Relaxed crystal structures

RbLi6IrO6 (R-3m), relaxed in r2SCAN:
{"group": "R-3m", "cell": {"a": 8.209, "c": 7.169}, "sites": [["Rb", "3a", 0, 0, 0], ["Li", "18g", 0.3388, 0, 0.5], ["Ir", "3b", 0, 0, 0.5], ["O", "18h", 0.1176, 0.8824, 0.6545]]}

RbFeMo2O8 (P-3), relaxed in r2SCAN:
{"group": "P-3", "cell": {"a": 5.596, "c": 7.568}, "sites": [["Rb", "1b", 0, 0, 0.5], ["Fe", "1a", 0, 0, 0], ["Mo", "2d", "1/3", "2/3", 0.227], ["O", "2d", "1/3", "2/3", 0.4545], ["O", "6g", 0.1014, 0.7778, 0.1552]]}

RbLi6OsO6 (R-3m), relaxed in r2SCAN:
{"group": "R-3m", "cell": {"a": 8.208, "c": 7.169}, "sites": [["Rb", "3a", 0, 0, 0], ["Li", "18g", 0.3402, 0, 0.5], ["Os", "3b", 0, 0, 0.5], ["O", "18h", 0.1175, 0.8825, 0.6534]]}

Rb2OsTaO6 (P63mc), relaxed in r2SCAN:
{"group": "P6_3mc", "cell": {"a": 5.898, "c": 9.621}, "sites": [["Rb", "2a", 0, 0, 0], ["Rb", "2b", "1/3", "2/3", 0.2366], ["Os", "2b", "1/3", "2/3", 0.5956], ["Ta", "2b", "1/3", "2/3", 0.8834], ["O", "6c", 0.4997, 0.5003, -0.0208], ["O", "6c", 0.1916, 0.8084, 0.7266]]}

Rb2TiIrO6 (Cmc21), relaxed in r2SCAN:
{"group": "Cmc2_1", "cell": {"a": 5.821, "b": 10.072, "c": 9.454}, "sites": [["Rb", "4a", 0, 0.0069, 0], ["Rb", "4a", 0, 0.3344, 0.2555], ["Ti", "4a", 0, 0.3452, 0.9086], ["Ir", "4a", 0, 0.3223, 0.6184], ["O", "4a", 0, 0.1789, 0.7397], ["O", "4a", 0, 0.4965, 0.5018], ["O", "8b", 0.2121, 0.399, 0.7487], ["O", "8b", 0.2476, 0.2471, 0.4999]]}
